Relaxed structures: Fm-3m Al(100) on Pm-3m Sc3InN(100)

5 cells of Al(100) on 2 of Sc3InN(100), with [031] along [011]; the film is strained by +0.1% and +0.1% in the plane and +0.0% along its normal. The learned potential PET-MAD placed the film on the substrate, for up to three pairs of terminations. DFT then relaxed up to 6 Å on each side of the interface, with the rest of the substrate held and the rest of the film rigid, and the same atoms of each slab alone.

The strained slab of Fm-3m Al(100) alone (Al30), relaxed in r2SCAN+rVV10:
30
Lattice="4.453 4.453 0 -4.453 4.453 0 0 0 24" pbc="T T F"
Al 2.231 2.235 7.075
Al -0.441 3.125 7.075
Al -3.113 4.016 7.075
Al 3.121 4.907 7.075
Al 0.449 5.797 7.075
Al 0.449 1.344 9.077
Al -2.222 2.235 9.077
Al 1.34 4.016 9.077
Al -1.332 4.907 9.077
Al -0.441 7.579 9.077
Al 2.23 2.235 11.048
Al -0.441 3.126 11.048
Al -3.113 4.016 11.048
Al 3.121 4.907 11.048
Al 0.449 5.798 11.048
Al 0.449 1.345 13.009
Al -2.223 2.235 13.009
Al 1.34 4.017 13.009
Al -1.332 4.907 13.009
Al -0.442 7.579 13.009
Al 2.229 2.235 15.021
Al -0.443 3.126 15.021
Al -3.115 4.016 15.021
Al 3.119 4.907 15.021
Al 0.448 5.798 15.021
Al 0.448 1.343 17.049
Al -2.224 2.233 17.049
Al 1.339 4.014 17.049
Al -1.333 4.905 17.049
Al -0.442 7.577 17.049

The interface (Al30In6N6Sc18), relaxed in r2SCAN+rVV10:
60
Lattice="4.453 4.453 0 -4.453 4.453 0 0 0 38.4" pbc="T T F"
Sc -0.001 2.221 7.366
Sc -2.226 4.449 7.366
Sc 2.227 4.449 7.366
Sc -0.001 6.674 7.366
N -2.227 6.672 7.473
N 2.226 6.672 7.473
In -4.451 4.45 9.63
In 0.002 4.45 9.63
Sc -2.224 2.228 9.656
Sc -2.224 6.681 9.656
N -2.227 2.226 11.877
Sc 0 2.227 11.877
N 2.227 2.226 11.877
Sc -2.226 4.453 11.877
Sc 2.226 4.453 11.877
Sc 0 6.679 11.877
In 0 0.003 14.088
Sc -2.227 2.23 14.102
Sc 2.226 2.229 14.105
In -0.001 4.456 14.088
N -2.228 2.233 16.302
Sc 0.004 2.217 16.314
N 2.225 2.234 16.314
Sc -2.211 4.465 16.315
Sc 2.209 4.454 16.312
Sc -0.006 6.703 16.313
In 0.003 0.009 18.423
In -0.007 4.463 18.423
Sc 2.224 6.681 18.52
Sc 2.226 2.246 18.634
Al 0.401 1.424 20.945
Al 1.375 4.091 20.946
Al -1.383 4.909 20.953
Al -0.417 7.572 20.954
Al -2.233 2.275 21.309
Al 2.219 2.277 23
Al -0.397 3.188 23.004
Al -3.144 4.112 23.005
Al 3.131 4.895 23.006
Al 0.386 5.818 23.007
Al -2.233 2.28 24.947
Al 0.431 1.396 24.974
Al 1.337 4.067 24.975
Al -1.35 4.943 24.974
Al -0.445 7.614 24.974
Al 2.22 2.279 26.93
Al -0.452 3.17 26.93
Al -3.124 4.06 26.93
Al 3.11 4.951 26.93
Al 0.439 5.842 26.93
Al 0.437 1.388 28.942
Al -2.234 2.279 28.942
Al 1.328 4.06 28.942
Al -1.344 4.951 28.942
Al -0.453 7.623 28.942
Al 2.219 2.277 30.969
Al -0.453 3.168 30.969
Al -3.125 4.058 30.969
Al 3.11 4.949 30.969
Al 0.438 5.839 30.969
